Relaxed structures: Fm-3m Pd(100) on I-43d Y2C3(100)

9 cells of Pd(100) on 1 of Y2C3(100), with [01-1] along [001]; the film is strained by −0.6% and −0.6% in the plane and +1.0% along its normal. The learned potential PET-MAD placed the film on the substrate, for up to three pairs of terminations. DFT then relaxed up to 6 Å on each side of the interface, with the rest of the substrate held and the rest of the film rigid, and the same atoms of each slab alone.

The interface (C36Pd54Y24), relaxed in r2SCAN+rVV10:
114
Lattice="8.2206 0 0 0 8.2206 0 0 0 38.4" pbc="T T F"
C 6.581 1.657 7.623
C 5.761 6.549 7.631
C 7.739 2.022 7.966
C 4.598 6.191 7.971
C 2.058 8.212 8.009
Y 4.532 0.466 8.184
Y 7.81 7.745 8.182
C 2.07 0.006 9.306
Y 1.525 2.493 9.348
Y 2.592 5.739 9.357
C 3.798 3.622 9.584
C 0.327 4.603 9.589
C 4.071 2.39 9.935
C 0.041 5.832 9.942
C 6.172 8.219 10.109
Y 6.571 2.431 10.215
Y 5.764 5.786 10.22
Y 3.689 0.425 11.424
Y 0.424 7.795 11.426
C 6.162 0 11.451
C 0.328 2.084 11.557
C 3.777 6.13 11.585
C 1.649 2.013 11.816
C 2.455 6.271 11.815
Y 3.683 3.689 12.226
C 6.17 4.107 12.158
Y 0.426 4.521 12.224
Y 6.578 1.642 13.449
Y 5.753 6.578 13.449
C 6.165 4.11 13.501
C 4.11 0.361 13.862
C 4.11 1.694 13.862
C 0 6.527 13.862
C 0 7.86 13.862
Y 1.667 1.666 14.257
C 2.024 4.124 14.266
Y 2.434 6.579 14.278
Y 4.53 3.702 15.528
Y 7.816 4.517 15.483
C 2.069 4.07 15.612
C 6.597 2.086 15.901
C 5.7 6.184 15.888
C 7.907 2.081 16.136
Y 4.499 0.401 16.28
C 4.424 6.137 16.277
Y 7.797 7.815 16.315
C 2.048 8.137 16.263
C 1.986 0.022 17.599
Y 1.683 2.497 17.567
Y 2.411 5.769 17.62
C 8.19 5.831 17.642
C 4.131 2.34 17.676
C 4.308 3.575 18.141
C 8.091 4.584 18.096
C 6.288 8.217 18.349
Y 6.602 2.487 18.44
Y 5.804 5.705 18.422
Y 3.591 0.382 19.485
Y 0.366 7.959 19.603
C 5.984 8.145 19.634
Pd 0.939 4.204 19.852
Pd 3.715 4.231 20
Pd 2.502 6.436 20.838
Pd 8.093 2 20.924
Pd 2.459 2.056 20.917
Pd 6.194 4.032 20.903
Pd 5.323 6.726 21.022
Pd 5.565 1.333 21.119
Pd 7.956 6.124 21.201
Pd 1.246 8.169 22.633
Pd 4.003 5.342 22.888
Pd 3.901 8.158 22.873
Pd 4.053 2.705 22.955
Pd 6.814 8.079 23.009
Pd 1.329 5.325 23.076
Pd 6.77 2.641 23.162
Pd 1.26 2.693 23.15
Pd 6.656 5.333 23.246
Pd 2.628 6.793 24.929
Pd 5.35 1.24 24.97
Pd 8.139 1.225 25.008
Pd 2.644 1.257 24.954
Pd 2.666 4.032 25.019
Pd 5.318 6.782 24.994
Pd 8.15 6.771 24.984
Pd 5.335 3.989 25.057
Pd 8.127 4.013 25.071
Pd 1.264 2.642 26.966
Pd 4.004 2.642 26.966
Pd 6.744 2.642 26.966
Pd 1.264 5.382 26.966
Pd 4.004 5.382 26.966
Pd 6.744 5.382 26.966
Pd 1.264 8.122 26.966
Pd 4.004 8.122 26.966
Pd 6.744 8.122 26.966
Pd 2.633 1.27 28.916
Pd 5.373 1.27 28.916
Pd 8.114 1.27 28.916
Pd 2.633 4.011 28.916
Pd 5.373 4.011 28.916
Pd 8.114 4.011 28.916
Pd 2.633 6.751 28.916
Pd 5.373 6.751 28.916
Pd 8.114 6.751 28.916
Pd 1.264 2.641 30.854
Pd 4.004 2.641 30.854
Pd 6.744 2.641 30.854
Pd 1.264 5.381 30.854
Pd 4.004 5.381 30.854
Pd 6.744 5.381 30.854
Pd 1.264 8.121 30.854
Pd 4.004 8.121 30.854
Pd 6.744 8.121 30.854

The strained slab of Fm-3m Pd(100) alone (Pd54), relaxed in r2SCAN+rVV10:
54
Lattice="8.2206 0 0 0 8.2206 0 0 0 23.04" pbc="T T F"
Pd 2.627 1.285 6.658
Pd 5.37 1.28 6.658
Pd 8.104 1.287 6.659
Pd 2.628 4.025 6.659
Pd 5.37 4.019 6.66
Pd 8.108 4.027 6.661
Pd 2.631 6.767 6.659
Pd 5.372 6.761 6.658
Pd 8.111 6.768 6.659
Pd 1.257 2.655 8.597
Pd 3.998 2.65 8.596
Pd 6.737 2.652 8.599
Pd 1.258 5.396 8.596
Pd 3.999 5.391 8.595
Pd 6.739 5.393 8.598
Pd 1.257 8.135 8.596
Pd 3.998 8.131 8.596
Pd 6.737 8.133 8.598
Pd 2.627 1.282 10.547
Pd 5.366 1.28 10.548
Pd 8.107 1.283 10.548
Pd 2.627 4.022 10.547
Pd 5.367 4.02 10.547
Pd 8.108 4.024 10.548
Pd 2.627 6.762 10.546
Pd 5.367 6.76 10.547
Pd 8.108 6.764 10.547
Pd 1.257 2.651 12.495
Pd 3.997 2.651 12.495
Pd 6.738 2.651 12.495
Pd 1.257 5.391 12.495
Pd 3.997 5.391 12.495
Pd 6.738 5.391 12.495
Pd 1.257 8.131 12.495
Pd 3.997 8.131 12.495
Pd 6.738 8.131 12.495
Pd 2.627 1.28 14.445
Pd 5.367 1.28 14.445
Pd 8.107 1.28 14.445
Pd 2.627 4.02 14.445
Pd 5.367 4.02 14.445
Pd 8.107 4.02 14.445
Pd 2.627 6.76 14.445
Pd 5.367 6.76 14.445
Pd 8.107 6.76 14.445
Pd 1.258 2.65 16.382
Pd 3.998 2.65 16.382
Pd 6.738 2.65 16.382
Pd 1.258 5.39 16.382
Pd 3.998 5.39 16.382
Pd 6.738 5.39 16.382
Pd 1.258 8.13 16.382
Pd 3.998 8.13 16.382
Pd 6.738 8.13 16.382

The interface (C36Pd54Y24), relaxed in r2SCAN+rVV10:
114
Lattice="8.2206 0 0 0 8.2206 0 0 0 38.4" pbc="T T F"
C 6.604 1.637 7.47
C 7.754 2.011 7.842
C 2.134 8.033 7.894
Y 4.481 0.628 8.067
Y 7.898 7.802 8.143
C 1.969 0.031 9.181
Y 1.537 2.527 9.242
Y 2.501 5.798 9.331
C 3.807 3.763 9.42
C 0.306 4.609 9.473
C 4.079 2.503 9.733
C 8.166 5.856 9.687
C 5.821 8.176 9.833
Y 6.561 2.359 10.087
Y 5.7 5.741 10.171
C 6.178 8.147 11.155
Y 3.692 0.452 11.262
Y 0.46 7.822 11.319
C 0.32 2.101 11.472
C 3.724 6.129 11.568
C 1.655 2.048 11.681
C 2.398 6.357 11.683
C 6.151 4.168 12.004
Y 3.68 3.676 12.086
Y 0.388 4.523 12.081
Y 6.578 1.642 13.3
Y 5.753 6.578 13.3
C 6.165 4.11 13.351
C 4.11 0.361 13.712
C 4.11 1.694 13.712
C 0 6.527 13.712
C 0 7.86 13.712
Y 1.642 1.642 14.125
C 2.055 4.11 14.073
Y 2.468 6.578 14.125
Y 4.529 3.728 15.329
Y 7.832 4.506 15.313
C 2.076 4.12 15.43
C 6.564 2.023 15.794
C 5.765 6.207 15.797
C 7.865 2.069 16.014
Y 4.515 0.426 16.128
C 4.479 6.15 16.139
C 2.062 8.16 16.058
Y 7.814 7.783 16.163
Y 1.667 2.453 17.374
C 2.106 8.214 17.401
C 4.171 2.457 17.531
Y 2.488 5.733 17.453
C 0.01 5.789 17.59
C 7.935 4.567 17.919
C 4.331 3.672 17.988
Y 5.749 5.712 18.435
C 6.298 8.209 18.387
Y 6.636 2.495 18.495
Y 3.721 0.563 19.209
Y 0.501 7.818 19.276
C 0.503 2.227 19.715
C 6.079 8.125 19.702
C 1.855 2.155 19.8
Pd 2.585 3.788 20.827
Pd 2.575 6.517 20.806
Pd 5.307 3.957 20.896
Pd 8.013 3.812 20.95
Pd 5.327 6.711 21.051
Pd 5.38 1.226 21.23
Pd 8.032 6.478 21.319
Pd 2.481 1.031 21.445
Pd 7.993 1.11 21.373
Pd 3.914 5.233 22.958
Pd 3.94 2.561 23.122
Pd 1.249 5.152 23.096
Pd 6.611 5.172 23.13
Pd 1.161 2.537 23.221
Pd 6.631 2.552 23.209
Pd 1.184 7.842 23.248
Pd 3.923 7.907 23.177
Pd 6.643 7.937 23.242
Pd 2.554 1.103 25.129
Pd 5.272 1.116 25.14
Pd 2.562 3.849 25.133
Pd 2.565 6.55 25.147
Pd 8.023 6.544 25.148
Pd 5.277 6.562 25.145
Pd 8.026 1.099 25.15
Pd 5.262 3.867 25.15
Pd 8.023 3.853 25.163
Pd 1.174 2.469 27.107
Pd 3.914 2.469 27.107
Pd 6.654 2.469 27.107
Pd 1.174 5.209 27.107
Pd 3.914 5.209 27.107
Pd 6.654 5.209 27.107
Pd 1.174 7.949 27.107
Pd 3.914 7.949 27.107
Pd 6.654 7.949 27.107
Pd 2.544 1.097 29.057
Pd 5.284 1.097 29.057
Pd 8.024 1.097 29.057
Pd 2.544 3.837 29.057
Pd 5.284 3.837 29.057
Pd 8.024 3.837 29.057
Pd 2.544 6.578 29.057
Pd 5.284 6.578 29.057
Pd 8.024 6.578 29.057
Pd 1.174 2.468 30.995
Pd 3.915 2.468 30.995
Pd 6.655 2.468 30.995
Pd 1.174 5.208 30.995
Pd 3.915 5.208 30.995
Pd 6.655 5.208 30.995
Pd 1.174 7.948 30.995
Pd 3.915 7.948 30.995
Pd 6.655 7.948 30.995

The interface (C36Pd54Y24), relaxed in r2SCAN+rVV10:
114
Lattice="8.2206 0 0 0 8.2206 0 0 0 38.4" pbc="T T F"
C 2.159 0.072 7.556
Y 8.058 7.52 7.713
Y 4.555 0.436 7.959
C 2.156 8.152 8.874
Y 1.766 2.403 9.004
C 4.272 2.475 9.121
C 3.942 3.758 9.133
C 0.419 4.337 9.086
Y 2.536 5.712 9.057
C 8.18 5.581 9.166
C 6.692 0.073 9.332
Y 6.683 2.548 9.796
Y 5.734 5.907 9.867
C 6.064 0.139 10.559
Y 0.422 7.828 10.947
Y 3.635 0.373 11.045
C 0.393 2.1 11.257
C 3.739 6.123 11.292
C 1.728 1.899 11.357
C 2.384 6.237 11.385
C 6.184 4.112 11.656
Y 3.739 3.706 11.781
Y 0.423 4.541 11.771
Y 6.564 1.68 12.968
C 6.16 4.125 13.014
Y 5.752 6.553 13.036
C 4.11 0.361 13.393
C 4.11 1.694 13.393
C 0 6.527 13.393
C 0 7.86 13.393
Y 1.642 1.642 13.806
C 2.055 4.11 13.754
Y 2.468 6.578 13.806
Y 4.494 3.731 14.99
Y 7.852 4.504 14.98
C 2.061 4.105 15.112
C 6.523 1.89 15.488
C 5.8 6.331 15.513
C 7.83 2.083 15.612
C 2.057 0.054 15.744
C 4.492 6.154 15.671
Y 4.523 0.46 15.841
Y 7.819 7.764 15.826
Y 1.612 2.437 17.018
Y 2.535 5.748 17.139
C 2.128 8.19 17.068
C 4.106 2.476 17.257
C 0.026 5.755 17.265
C 4.364 3.712 17.584
C 7.922 4.537 17.583
Y 6.57 2.479 18.096
Y 5.736 5.746 18.137
C 6.202 8.216 18.231
Y 3.702 0.623 19.032
Y 0.471 7.682 18.964
C 0.391 2.043 19.189
C 1.671 1.849 19.379
C 3.751 6.13 19.457
C 2.43 6.324 19.623
C 6.176 8.074 19.555
Pd 4.574 4.634 20.764
Pd 7.288 4.995 20.875
Pd 7.664 2.287 20.988
Pd 1.809 4.889 20.968
Pd 4.857 7.337 21.008
Pd 5 1.996 21.058
Pd 2.281 2.207 21.218
Pd 2.075 7.669 21.238
Pd 7.446 7.728 21.231
Pd 6.198 3.551 23.005
Pd 0.726 0.829 23.122
Pd 3.528 0.753 23.142
Pd 3.498 3.522 23.116
Pd 0.7 3.572 23.073
Pd 3.45 6.185 23.061
Pd 6.149 6.206 23.136
Pd 0.636 6.257 23.091
Pd 6.205 0.817 23.177
Pd 2.101 2.155 25.073
Pd 4.846 2.163 25.096
Pd 7.58 2.179 25.08
Pd 2.074 4.892 25.067
Pd 4.819 4.879 25.099
Pd 7.552 4.892 25.087
Pd 2.086 7.619 25.059
Pd 4.822 7.613 25.091
Pd 7.57 7.637 25.082
Pd 0.718 0.781 27.041
Pd 3.458 0.781 27.041
Pd 6.198 0.781 27.041
Pd 0.718 3.521 27.041
Pd 3.458 3.521 27.041
Pd 6.198 3.521 27.041
Pd 0.718 6.261 27.041
Pd 3.458 6.261 27.041
Pd 6.198 6.261 27.041
Pd 2.087 2.15 28.992
Pd 4.827 2.15 28.992
Pd 7.568 2.15 28.992
Pd 2.087 4.89 28.992
Pd 4.827 4.89 28.992
Pd 7.568 4.89 28.992
Pd 2.087 7.63 28.992
Pd 4.827 7.63 28.992
Pd 7.568 7.63 28.992
Pd 0.718 0.78 30.929
Pd 3.458 0.78 30.929
Pd 6.198 0.78 30.929
Pd 0.718 3.52 30.929
Pd 3.458 3.52 30.929
Pd 6.198 3.52 30.929
Pd 0.718 6.261 30.929
Pd 3.458 6.261 30.929
Pd 6.198 6.261 30.929
